Relaxed structures from a DFT study of B on Ge's site next to interstitial H in Ge (Fd-3m); at the measured lattice

They can include metastable forms, forms that only their symmetry keeps from distorting, and reference structures, such as a clean host or a free molecule. Many lattices were held, and may come from another functional. Learned potentials proposed many of the starting structures, and made any amorphous part.

A supercell with the defect (1 B, 63 Ge and 1 H atoms), relaxed in r2SCAN:
65
Lattice="-11.3141 0.0001 0 -0.0001 11.3155 0 0 0 -11.3156" pbc="T T T"
Ge -10.727 0.518 -10.714
Ge -1.925 9.3 -10.715
Ge -4.944 0.674 -10.599
Ge -7.793 3.501 -10.611
Ge -2.099 3.53 -10.603
Ge -10.586 6.35 -10.594
Ge -4.92 6.383 -10.619
Ge -7.772 9.172 -10.586
Ge -6.354 2.11 -9.196
Ge -0.692 2.053 -9.244
Ge -9.177 4.931 -9.186
Ge -3.522 4.951 -9.201
Ge -6.339 7.769 -9.183
Ge -0.679 7.798 -9.213
Ge -9.217 10.598 -9.221
Ge -3.461 10.585 -9.241
Ge -7.804 0.703 -7.807
Ge -2.122 0.705 -7.786
Ge -10.617 3.507 -7.806
Ge -4.948 3.54 -7.789
Ge -7.77 6.358 -7.773
Ge -2.116 6.387 -7.801
Ge -10.586 9.179 -7.765
Ge -4.92 9.205 -7.798
Ge -9.194 2.12 -6.374
Ge -3.537 2.121 -6.378
Ge -6.357 4.948 -6.363
Ge -0.693 4.972 -6.386
Ge -3.522 7.788 -6.366
Ge -6.389 10.602 -6.387
Ge -0.701 10.607 -6.374
Ge -9.177 7.771 -6.345
Ge -10.586 0.681 -4.954
Ge -4.986 0.723 -4.98
Ge -7.789 3.542 -4.955
Ge -2.135 3.559 -4.974
Ge -4.948 6.375 -4.955
Ge -10.617 6.392 -4.922
Ge -7.794 9.196 -4.917
Ge -2.099 9.188 -4.945
Ge -0.649 2.167 -3.581
Ge -3.586 10.58 -3.58
Ge -6.389 2.12 -3.534
Ge -9.195 4.96 -3.534
Ge -3.537 4.964 -3.536
Ge -6.354 7.782 -3.524
Ge -0.692 7.83 -3.468
Ge -9.24 10.576 -3.469
Ge -2.289 0.895 -2.309
Ge -7.796 0.699 -2.114
Ge -10.586 3.539 -2.095
Ge -4.986 3.565 -2.138
Ge -7.804 6.393 -2.117
Ge -2.122 6.371 -2.12
Ge -4.944 9.184 -2.089
Ge -10.728 9.299 -1.933
H -1.385 11.154 -1.253
Ge -9.24 2.055 -0.675
Ge -3.586 2.166 -0.678
Ge -6.389 4.973 -0.701
Ge -0.702 4.959 -0.706
Ge -9.217 7.807 -0.696
Ge -3.461 7.827 -0.684
Ge -6.377 10.601 -0.7
B -0.545 10.452 -0.55

A supercell with the defect (1 B, 63 Ge and 1 H atoms), relaxed in HSE06:
65
Lattice="-11.3141 0.0001 0 -0.0001 11.3155 0 0 0 -11.3156" pbc="T T T"
Ge -10.731 0.516 -10.715
Ge -1.924 9.302 -10.717
Ge -4.946 0.675 -10.598
Ge -7.794 3.502 -10.61
Ge -2.101 3.532 -10.601
Ge -10.591 6.354 -10.596
Ge -4.92 6.384 -10.617
Ge -7.773 9.176 -10.591
Ge -6.354 2.113 -9.195
Ge -0.692 2.054 -9.245
Ge -9.181 4.935 -9.19
Ge -3.525 4.951 -9.198
Ge -6.342 7.773 -9.187
Ge -0.685 7.797 -9.212
Ge -9.216 10.602 -9.221
Ge -3.461 10.585 -9.243
Ge -7.8 0.703 -7.804
Ge -2.123 0.706 -7.785
Ge -10.615 3.507 -7.805
Ge -4.949 3.539 -7.784
Ge -7.774 6.362 -7.777
Ge -2.116 6.382 -7.796
Ge -10.59 9.181 -7.769
Ge -4.921 9.203 -7.798
Ge -9.192 2.12 -6.372
Ge -3.535 2.121 -6.375
Ge -6.361 4.951 -6.366
Ge -0.692 4.968 -6.383
Ge -3.525 7.784 -6.366
Ge -6.385 10.601 -6.386
Ge -0.703 10.608 -6.374
Ge -9.181 7.775 -6.349
Ge -10.584 0.678 -4.954
Ge -4.983 0.721 -4.977
Ge -7.786 3.54 -4.954
Ge -2.131 3.555 -4.969
Ge -4.949 6.37 -4.953
Ge -10.615 6.39 -4.921
Ge -7.794 9.195 -4.917
Ge -2.101 9.186 -4.947
Ge -0.64 2.169 -3.583
Ge -3.585 10.576 -3.581
Ge -6.384 2.121 -3.535
Ge -9.192 4.958 -3.534
Ge -3.535 4.961 -3.536
Ge -6.354 7.781 -3.527
Ge -0.692 7.831 -3.469
Ge -9.24 10.574 -3.467
Ge -2.287 0.897 -2.312
Ge -7.795 0.702 -2.117
Ge -10.584 3.539 -2.093
Ge -4.983 3.563 -2.135
Ge -7.8 6.389 -2.117
Ge -2.123 6.37 -2.121
Ge -4.946 9.183 -2.09
Ge -10.731 9.3 -1.93
H -1.39 11.149 -1.251
Ge -9.239 2.053 -0.673
Ge -3.585 2.167 -0.675
Ge -6.385 4.971 -0.7
Ge -0.703 4.959 -0.707
Ge -9.216 7.807 -0.7
Ge -3.46 7.828 -0.685
Ge -6.375 10.605 -0.704
B -0.549 10.456 -0.554

A supercell with the defect (1 B, 63 Ge and 1 H atoms), relaxed in PBEsol:
65
Lattice="-11.3141 0.0001 0 -0.0001 11.3155 0 0 0 -11.3156" pbc="T T T"
Ge -10.737 0.507 -10.714
Ge -1.912 9.301 -10.717
Ge -4.943 0.67 -10.6
Ge -7.792 3.499 -10.61
Ge -2.1 3.531 -10.603
Ge -10.588 6.352 -10.598
Ge -4.918 6.383 -10.619
Ge -7.771 9.175 -10.589
Ge -6.349 2.11 -9.196
Ge -0.691 2.051 -9.248
Ge -9.178 4.933 -9.191
Ge -3.523 4.949 -9.199
Ge -6.338 7.772 -9.186
Ge -0.678 7.794 -9.209
Ge -9.215 10.602 -9.222
Ge -3.455 10.581 -9.246
Ge -7.801 0.704 -7.806
Ge -2.125 0.706 -7.786
Ge -10.615 3.506 -7.808
Ge -4.949 3.539 -7.785
Ge -7.774 6.363 -7.778
Ge -2.117 6.382 -7.796
Ge -10.587 9.183 -7.767
Ge -4.919 9.204 -7.798
Ge -9.191 2.121 -6.374
Ge -3.536 2.121 -6.374
Ge -6.362 4.952 -6.367
Ge -0.69 4.969 -6.383
Ge -3.523 7.785 -6.364
Ge -6.388 10.601 -6.387
Ge -0.704 10.61 -6.375
Ge -9.178 7.776 -6.347
Ge -10.581 0.675 -4.956
Ge -4.987 0.723 -4.979
Ge -7.787 3.541 -4.955
Ge -2.134 3.555 -4.97
Ge -4.949 6.37 -4.954
Ge -10.616 6.393 -4.921
Ge -7.792 9.195 -4.914
Ge -2.1 9.188 -4.946
Ge -0.633 2.171 -3.586
Ge -3.587 10.58 -3.583
Ge -6.388 2.12 -3.534
Ge -9.192 4.96 -3.535
Ge -3.537 4.96 -3.535
Ge -6.35 7.782 -3.524
Ge -0.692 7.834 -3.465
Ge -9.244 10.567 -3.464
Ge -2.296 0.914 -2.328
Ge -7.801 0.701 -2.116
Ge -10.581 3.541 -2.09
Ge -4.988 3.565 -2.137
Ge -7.801 6.393 -2.118
Ge -2.125 6.371 -2.122
Ge -4.943 9.185 -2.085
Ge -10.738 9.3 -1.922
H -1.407 11.141 -1.239
Ge -9.243 2.05 -0.666
Ge -3.588 2.169 -0.679
Ge -6.388 4.973 -0.7
Ge -0.704 4.961 -0.709
Ge -9.215 7.809 -0.7
Ge -3.455 7.831 -0.681
Ge -6.378 10.606 -0.704
B -0.547 10.454 -0.552

A supercell with the defect (1 B, 63 Ge and 1 H atoms), relaxed in RPBE:
65
Lattice="-11.3141 0.0001 0 -0.0001 11.3155 0 0 0 -11.3156" pbc="T T T"
Ge -10.743 0.508 -10.72
Ge -1.911 9.304 -10.719
Ge -4.943 0.667 -10.598
Ge -7.79 3.498 -10.61
Ge -2.097 3.531 -10.601
Ge -10.587 6.352 -10.598
Ge -4.918 6.382 -10.62
Ge -7.772 9.175 -10.59
Ge -6.347 2.11 -9.195
Ge -0.689 2.051 -9.248
Ge -9.178 4.932 -9.19
Ge -3.524 4.949 -9.199
Ge -6.338 7.772 -9.186
Ge -0.68 7.795 -9.21
Ge -9.218 10.604 -9.225
Ge -3.455 10.578 -9.246
Ge -7.803 0.705 -7.809
Ge -2.125 0.708 -7.787
Ge -10.616 3.506 -7.807
Ge -4.947 3.54 -7.783
Ge -7.774 6.363 -7.779
Ge -2.118 6.383 -7.798
Ge -10.587 9.183 -7.767
Ge -4.919 9.205 -7.797
Ge -9.192 2.121 -6.372
Ge -3.535 2.12 -6.371
Ge -6.361 4.952 -6.366
Ge -0.691 4.97 -6.384
Ge -3.524 7.785 -6.363
Ge -6.39 10.601 -6.389
Ge -0.705 10.61 -6.376
Ge -9.178 7.775 -6.346
Ge -10.578 0.671 -4.956
Ge -4.986 0.72 -4.979
Ge -7.785 3.541 -4.955
Ge -2.128 3.553 -4.968
Ge -4.947 6.368 -4.955
Ge -10.616 6.392 -4.921
Ge -7.79 9.195 -4.913
Ge -2.097 9.187 -4.946
Ge -0.626 2.169 -3.584
Ge -3.587 10.575 -3.581
Ge -6.385 2.119 -3.533
Ge -9.192 4.958 -3.535
Ge -3.535 4.957 -3.535
Ge -6.347 7.781 -3.524
Ge -0.689 7.833 -3.465
Ge -9.244 10.563 -3.462
Ge -2.296 0.914 -2.328
Ge -7.801 0.703 -2.118
Ge -10.578 3.541 -2.086
Ge -4.987 3.565 -2.134
Ge -7.803 6.395 -2.119
Ge -2.126 6.372 -2.123
Ge -4.943 9.184 -2.082
Ge -10.744 9.306 -1.923
H -1.404 11.146 -1.244
Ge -9.243 2.048 -0.662
Ge -3.588 2.168 -0.673
Ge -6.391 4.975 -0.7
Ge -0.705 4.962 -0.709
Ge -9.219 7.812 -0.703
Ge -3.455 7.831 -0.677
Ge -6.38 10.606 -0.705
B -0.559 10.463 -0.561
